Relaxed structures: Pmc21 AlGaN2(010) [wurtzite (10-10)] on I41/a HfGeO4(001)

3 cells of AlGaN2(010) on 2 of HfGeO4(001), with [001] along [100]; the film is strained by +2.8% and −4.8% in the plane and +0.5% along its normal. The learned potential PET-MAD placed the film on the substrate, for up to three pairs of terminations. DFT then relaxed up to 6 Å on each side of the interface, with the rest of the substrate held and the rest of the film rigid, and the same atoms of each slab alone.

The interface (24 Al, 24 Ga, 14 Ge, 14 Hf, 48 N and 56 O atoms), relaxed in r2SCAN+rVV10:
180
Lattice="4.8456 0 0 0 9.6912 0 0 0 53.76" pbc="T T F"
O 1.048 1.24 7.319
O 3.796 3.604 7.319
O 1.048 6.085 7.319
O 3.796 8.45 7.319
Ge 0 4.843 8.038
Ge 0 9.689 8.038
Hf 2.422 2.421 8.295
Hf 2.422 7.267 8.295
O 3.603 0.878 8.988
O 1.244 3.966 8.988
O 3.603 5.724 8.988
O 1.244 8.812 8.988
O 1.32 1.579 10.011
O 3.525 3.266 10.011
O 1.32 6.425 10.011
O 3.525 8.111 10.011
Ge 0 2.422 10.827
Hf 2.423 4.844 10.822
Ge 0 7.268 10.827
Hf 2.423 9.69 10.822
O 4.005 1.115 11.678
O 0.842 3.731 11.677
O 4.005 5.961 11.678
O 0.842 8.576 11.677
O 1.584 1.122 12.592
O 3.261 3.724 12.592
O 1.584 5.968 12.592
O 3.261 8.569 12.592
Hf 0 0 13.455
Ge 2.423 2.423 13.455
Hf 0 4.846 13.455
Ge 2.423 7.268 13.455
O 3.724 1.584 14.318
O 1.122 3.261 14.318
O 3.724 6.43 14.318
O 1.122 8.107 14.318
O 1.122 0.839 15.205
O 3.724 4.007 15.205
O 1.122 5.684 15.205
O 3.724 8.853 15.205
Ge 2.423 0 16.068
Hf 0 2.423 16.068
Ge 2.423 4.846 16.068
Hf 0 7.268 16.068
O 3.261 1.301 16.931
O 1.584 3.545 16.931
O 3.261 6.147 16.931
O 1.584 8.39 16.931
O 0.839 1.301 17.818
O 4.007 3.545 17.818
O 0.839 6.147 17.818
O 4.007 8.39 17.818
Ge 0 0 18.681
Hf 2.423 2.423 18.681
Ge 0 4.846 18.681
Hf 2.423 7.268 18.681
O 3.56 0.849 19.542
O 1.277 3.988 19.548
O 3.535 5.68 19.523
O 1.314 8.858 19.519
O 1.308 6.411 20.442
O 1.329 1.563 20.477
O 3.508 3.28 20.497
O 3.536 8.108 20.468
Ge 0 2.428 21.262
Ge 4.842 7.239 21.285
Hf 2.447 9.683 21.333
Hf 2.38 4.871 21.354
O 0.852 8.573 22.044
O 4.059 1.085 22.086
O 0.844 3.704 22.116
O 4.029 5.889 22.057
O 1.633 6.021 23.241
O 3.206 8.506 23.247
O 1.74 1.117 23.38
O 3.256 3.505 23.442
Hf 0.037 9.662 23.679
Hf 4.822 4.802 23.752
Ge 2.492 7.28 24.402
Ge 2.469 2.31 24.57
O 3.847 6.162 24.75
O 0.786 8.133 24.702
O 4.243 1.351 24.914
O 0.952 3.523 24.921
N 2.281 1.561 26.403
N 2.558 7.823 26.408
Ga 0.384 1.493 26.559
Ga 0.605 7.861 26.581
Ga 0.697 4.539 26.744
N 2.523 4.635 26.773
Al 2.926 9.51 27.227
Al 3.05 6.24 27.373
N 0.062 6.253 27.445
N 4.795 9.495 27.393
Al 2.92 3.064 27.508
N 4.755 2.996 27.58
N 2.403 9.506 29.083
N 2.449 6.308 29.209
Al 0.535 9.496 29.202
Al 0.531 3.009 29.326
N 2.381 3.001 29.297
Al 0.589 6.275 29.25
N 0.039 1.377 30.114
Ga 2.957 1.38 30.131
N 0.061 4.662 30.103
Ga 2.97 4.67 30.123
N 0.067 7.898 30.085
Ga 2.977 7.91 30.109
Ga 0.551 1.419 31.973
N 2.484 1.423 32.012
Ga 0.551 4.65 31.973
N 2.484 4.653 32.012
Ga 0.551 7.88 31.973
N 2.484 7.884 32.012
N 0 3.03 32.902
Al 2.981 3.037 32.871
N 0 6.26 32.902
Al 2.981 6.267 32.871
N 0 9.491 32.902
Al 2.981 9.498 32.871
Al 0.556 3.037 34.696
N 2.422 3.031 34.664
Al 0.556 6.267 34.696
N 2.422 6.261 34.664
Al 0.556 9.498 34.696
N 2.422 9.492 34.664
N 0.06 1.423 35.554
Ga 2.973 1.42 35.594
N 0.06 4.653 35.554
Ga 2.973 4.651 35.594
N 0.06 7.884 35.554
Ga 2.973 7.881 35.594
Ga 0.551 1.419 37.437
Ga 0.551 4.65 37.437
Ga 0.551 7.88 37.437
N 2.484 1.423 37.477
N 2.484 4.653 37.477
N 2.484 7.884 37.477
Al 2.981 3.037 38.336
Al 2.981 6.267 38.336
Al 2.981 9.498 38.336
N 0 3.03 38.366
N 0 6.26 38.366
N 0 9.491 38.366
N 2.422 3.031 40.129
N 2.422 6.261 40.129
N 2.422 9.492 40.129
Al 0.556 3.037 40.16
Al 0.556 6.267 40.16
Al 0.556 9.498 40.16
N 0.06 1.423 41.019
N 0.06 4.653 41.019
N 0.06 7.884 41.019
Ga 2.973 1.42 41.059
Ga 2.973 4.651 41.059
Ga 2.973 7.881 41.059
Ga 0.536 1.421 42.909
N 2.476 1.419 42.937
N 2.476 4.649 42.937
Ga 0.536 4.651 42.909
Ga 0.536 7.882 42.909
N 2.476 7.88 42.937
N 0.002 3.036 43.829
Al 2.988 3.035 43.75
N 0.002 6.267 43.829
Al 2.988 6.265 43.75
N 0.002 9.497 43.829
Al 2.988 9.495 43.75
N 2.407 3.034 45.579
N 2.407 6.264 45.579
N 2.407 9.494 45.579
Al 0.551 3.034 45.686
Al 0.551 6.264 45.686
Al 0.551 9.495 45.686
Ga 3.123 1.418 46.252
Ga 3.123 4.649 46.252
Ga 3.123 7.879 46.252
N 0.078 1.418 46.451
N 0.078 4.649 46.451
N 0.078 7.879 46.451

The strained slab of Pmc21 AlGaN2(010) [wurtzite (10-10)] alone (24 Al, 24 Ga and 48 N atoms), relaxed in r2SCAN+rVV10:
96
Lattice="4.8456 0 0 0 9.6912 0 0 0 33.6" pbc="T T F"
N 2.488 1.422 6.866
N 2.488 4.652 6.866
N 2.488 7.883 6.866
Ga 0.688 1.422 7.049
Ga 0.688 4.652 7.049
Ga 0.688 7.883 7.049
Al 2.964 3.037 7.623
Al 2.964 6.268 7.623
Al 2.964 9.498 7.623
N 4.822 3.037 7.735
N 4.822 6.268 7.735
N 4.822 9.498 7.735
N 2.422 3.038 9.489
N 2.422 6.268 9.489
N 2.422 9.498 9.489
Al 0.564 3.037 9.56
Al 0.564 6.267 9.56
Al 0.564 9.498 9.56
N 0.056 1.422 10.38
Ga 2.964 1.423 10.402
N 0.056 4.652 10.38
Ga 2.964 4.653 10.402
N 0.056 7.883 10.38
Ga 2.964 7.883 10.402
Ga 0.552 1.422 12.258
N 2.485 1.425 12.297
Ga 0.552 4.652 12.258
N 2.485 4.656 12.297
Ga 0.552 7.883 12.258
N 2.485 7.886 12.297
N 0.002 3.033 13.187
Al 2.982 3.04 13.156
N 0.002 6.263 13.187
Al 2.982 6.27 13.156
N 0.002 9.493 13.187
Al 2.982 9.5 13.156
N 2.423 3.033 14.949
N 2.423 6.264 14.949
N 2.423 9.494 14.949
Al 0.558 3.039 14.981
Al 0.558 6.27 14.981
Al 0.558 9.5 14.981
N 0.061 1.425 15.839
N 0.061 4.656 15.839
N 0.061 7.886 15.839
Ga 2.974 1.423 15.879
Ga 2.974 4.653 15.879
Ga 2.974 7.883 15.879
Ga 0.552 1.422 17.722
Ga 0.552 4.652 17.722
Ga 0.552 7.883 17.722
N 2.485 1.425 17.762
N 2.485 4.656 17.762
N 2.485 7.886 17.762
Al 2.982 3.04 18.621
Al 2.982 6.27 18.621
Al 2.982 9.5 18.621
N 0.002 3.033 18.651
N 0.002 6.263 18.651
N 0.002 9.493 18.651
Al 0.558 3.039 20.446
N 2.423 3.033 20.414
Al 0.558 6.27 20.446
N 2.423 6.264 20.414
Al 0.558 9.5 20.446
N 2.423 9.494 20.414
N 0.061 1.425 21.304
Ga 2.974 1.423 21.344
N 0.061 4.656 21.304
Ga 2.974 4.653 21.344
N 0.061 7.886 21.304
Ga 2.974 7.883 21.344
Ga 0.538 1.423 23.194
N 2.477 1.422 23.222
Ga 0.538 4.654 23.194
N 2.477 4.652 23.222
Ga 0.538 7.884 23.194
N 2.477 7.882 23.222
Al 2.99 3.037 24.035
Al 2.99 6.268 24.035
Al 2.99 9.498 24.035
N 0.004 3.039 24.114
N 0.004 6.269 24.114
N 0.004 9.5 24.114
N 2.408 3.036 25.864
N 2.408 6.266 25.864
N 2.408 9.497 25.864
Al 0.552 3.037 25.971
Al 0.552 6.267 25.971
Al 0.552 9.497 25.971
Ga 3.124 1.421 26.537
Ga 3.124 4.651 26.537
Ga 3.124 7.881 26.537
N 0.079 1.421 26.736
N 0.079 4.651 26.736
N 0.079 7.882 26.736
